Relaxed surfaces of BaMgSe2 (Pnma)

Miller indices refer to the conventional cell with roughly a = 7.4 Å, b = 4.4 Å, c = 13.9 Å. A slab's termination, or an adsorbate's site, needn't be the most stable one. Unless it was free, the lattice is the bulk crystal's, which may come from another functional.

A (001) slab (4 Ba, 4 Mg and 8 Se atoms), relaxed in r2SCAN+rVV10:
16
Lattice="4.3633 0 0 0 7.4059 0 0 0 29.0164" pbc="T T F"
Se 3.273 6.026 8.084
Mg 1.091 6.457 9.224
Ba 3.273 3.016 9.408
Se 1.091 1.078 10.854
Se 1.091 4.612 11.127
Ba 3.273 6.633 12.445
Mg 1.091 2.924 13.034
Se 3.273 2.07 14.211
Se 1.091 5.336 14.805
Mg 3.273 4.482 15.983
Ba 1.091 0.773 16.571
Se 3.273 2.794 17.89
Se 3.273 6.328 18.162
Ba 1.091 4.39 19.609
Mg 3.273 0.949 19.792
Se 1.091 1.38 20.932

A (102) slab (12 Ba, 12 Mg and 24 Se atoms), relaxed in r2SCAN+rVV10 with the first 16 atoms held:
48
Lattice="4.3633 0 0 0 20.3075 0 0 0 29.968" pbc="T T F"
Ba 3.273 6.081 12.966
Se 1.091 8.459 13.143
Ba 3.273 10.885 13.258
Se 1.091 3.609 13.766
Mg 3.273 2.162 14.03
Se 3.273 14.184 14.162
Mg 3.273 17.097 14.345
Se 3.273 19.898 14.349
Se 1.091 11.213 15.619
Mg 1.091 14.014 15.623
Se 1.091 16.926 15.806
Mg 1.091 8.642 15.938
Se 3.273 7.194 16.202
Ba 1.091 20.226 16.71
Se 3.273 2.345 16.825
Ba 1.091 4.722 17.001
Se 1.091 3.128 7.872
Ba 3.273 0.773 8.079
Ba 3.273 5.619 8.314
Se 1.091 18.589 8.618
Se 3.273 9.053 9.099
Se 3.273 14.461 9.092
Mg 3.273 17.047 9.126
Mg 3.273 11.874 9.488
Se 1.091 5.806 10.525
Mg 1.091 8.9 10.506
Mg 1.091 3.22 10.646
Se 1.091 11.634 10.912
Se 3.273 1.804 11.102
Ba 1.091 14.81 11.507
Se 3.273 17.261 11.746
Ba 1.091 19.62 11.957
Ba 3.273 11.491 18.011
Se 1.091 13.849 18.222
Ba 3.273 16.301 18.461
Se 1.091 8.999 18.866
Se 3.273 19.476 19.056
Mg 3.273 7.583 19.322
Se 3.273 4.997 19.443
Mg 3.273 1.903 19.462
Mg 1.091 19.237 20.479
Mg 1.091 14.064 20.842
Se 1.091 1.751 20.868
Se 1.091 16.649 20.876
Se 3.273 12.522 21.35
Ba 1.091 5.184 21.654
Ba 1.091 10.03 21.889
Se 3.273 7.676 22.096

A (101) slab (8 Ba, 8 Mg and 16 Se atoms), relaxed in r2SCAN+rVV10 with the first 12 atoms held:
32
Lattice="4.3633 0 0 0 15.7434 0 0 0 29.0884" pbc="T T F"
Ba 1.091 10.967 12.968
Se 3.273 13.565 13.006
Mg 1.091 15.02 13.222
Se 3.273 5.096 13.325
Se 1.091 1.814 13.748
Mg 3.273 7.795 14.435
Mg 1.091 4.465 14.653
Se 3.273 10.446 15.34
Se 1.091 7.163 15.764
Mg 3.273 12.983 15.866
Ba 3.273 1.293 16.12
Se 1.091 14.438 16.082
Mg 3.273 4.88 8.488
Se 3.273 7.291 8.623
Se 1.091 3.784 9.235
Mg 3.273 9.602 9.589
Se 1.091 11.09 9.551
Ba 3.273 13.583 9.789
Se 1.091 15.662 10.484
Ba 1.091 6.611 11.072
Ba 3.273 2.169 11.349
Se 3.273 8.791 12.069
Se 1.091 3.469 17.019
Ba 1.091 10.091 17.739
Ba 3.273 5.649 18.017
Se 3.273 12.341 18.604
Ba 1.091 14.42 19.299
Se 3.273 1.169 19.537
Mg 1.091 2.657 19.5
Se 3.273 8.476 19.853
Se 1.091 4.968 20.465
Mg 1.091 7.379 20.601

A (100) slab (8 Ba, 8 Mg and 16 Se atoms), relaxed in r2SCAN+rVV10 with the first 16 atoms held:
32
Lattice="4.3633 0 0 0 13.8927 0 0 0 32.5518" pbc="T T F"
Mg 3.273 12.372 13.26
Se 1.091 3.512 13.543
Ba 1.091 8.883 13.458
Se 1.091 13.555 14.135
Se 3.273 6.608 14.714
Se 3.273 10.458 15.306
Ba 3.273 1.936 15.391
Mg 1.091 5.426 15.589
Mg 3.273 8.467 16.963
Se 1.091 3.434 17.246
Ba 1.091 11.956 17.161
Se 1.091 7.285 17.838
Se 3.273 0.338 18.416
Se 3.273 10.381 19.009
Ba 3.273 5.01 19.094
Mg 1.091 1.521 19.292
Se 3.273 10.137 7.894
Ba 1.091 11.749 9.386
Mg 3.273 8.555 9.758
Se 1.091 7.138 10.61
Se 3.273 0.625 11.002
Se 3.273 10.469 11.64
Ba 3.273 5.046 11.757
Mg 1.091 1.285 12.117
Mg 3.273 12.608 20.435
Ba 1.091 8.847 20.795
Se 1.091 3.424 20.911
Se 1.091 13.268 21.549
Se 3.273 6.755 21.942
Mg 1.091 5.338 22.794
Ba 3.273 2.143 23.166
Se 1.091 3.756 24.658

A (101) slab (16 Ba, 16 Mg and 32 Se atoms), relaxed in r2SCAN+rVV10:
64
Lattice="8.7267 0 0 0 15.7434 0 0 0 29.1311" pbc="T T F"
Ba 3.219 1.751 8.39
Ba 5.427 6.725 8.369
Se 7.544 8.924 8.767
Se 3.281 8.859 8.869
Se 3.285 13.894 9.338
Se 3.357 4.678 9.826
Ba 1.046 10.943 9.786
Ba 5.433 11.032 9.879
Se 7.647 13.529 9.943
Se 5.606 1.543 10.227
Se 7.553 5.196 10.207
Se 0.949 1.544 10.255
Mg 1.112 14.799 10.395
Mg 5.449 14.785 10.405
Mg 5.481 4.068 11.142
Mg 1.147 4.772 11.143
Mg 7.651 7.811 11.097
Mg 3.269 8.196 11.312
Se 3.226 10.694 12.236
Se 7.644 10.464 12.254
Se 1.154 7.252 12.457
Se 5.394 7.364 12.515
Ba 3.258 1.308 12.66
Ba 7.653 1.282 12.702
Mg 7.655 12.961 12.746
Se 5.413 14.413 13.027
Se 1.128 14.446 13.05
Mg 3.253 12.992 13.221
Se 1.107 3.533 13.452
Se 5.442 3.434 13.638
Ba 3.311 5.762 14.529
Ba 7.606 5.756 14.489
Ba 1.053 9.981 14.602
Ba 5.484 9.988 14.642
Se 7.648 12.309 15.493
Se 3.256 12.21 15.679
Mg 1.11 2.752 15.91
Se 3.235 1.298 16.081
Se 7.677 1.331 16.104
Mg 5.435 2.782 16.385
Ba 5.437 14.461 16.429
Ba 1.105 14.435 16.471
Se 7.696 8.38 16.616
Se 3.209 8.491 16.674
Se 1.137 5.05 16.896
Se 5.446 5.279 16.877
Mg 1.095 7.547 17.819
Mg 5.439 7.933 18.034
Mg 3.217 10.972 17.988
Mg 7.609 11.676 17.989
Mg 3.251 0.944 18.736
Mg 7.641 0.958 18.726
Se 5.537 10.547 18.924
Se 3.415 14.199 18.876
Se 7.484 14.2 18.904
Se 5.443 2.214 19.188
Ba 7.657 4.711 19.252
Ba 3.317 4.801 19.345
Se 1.006 11.065 19.306
Se 1.078 1.85 19.793
Se 1.082 6.884 20.262
Se 5.546 6.819 20.364
Ba 1.144 13.992 20.741
Ba 7.663 9.018 20.762
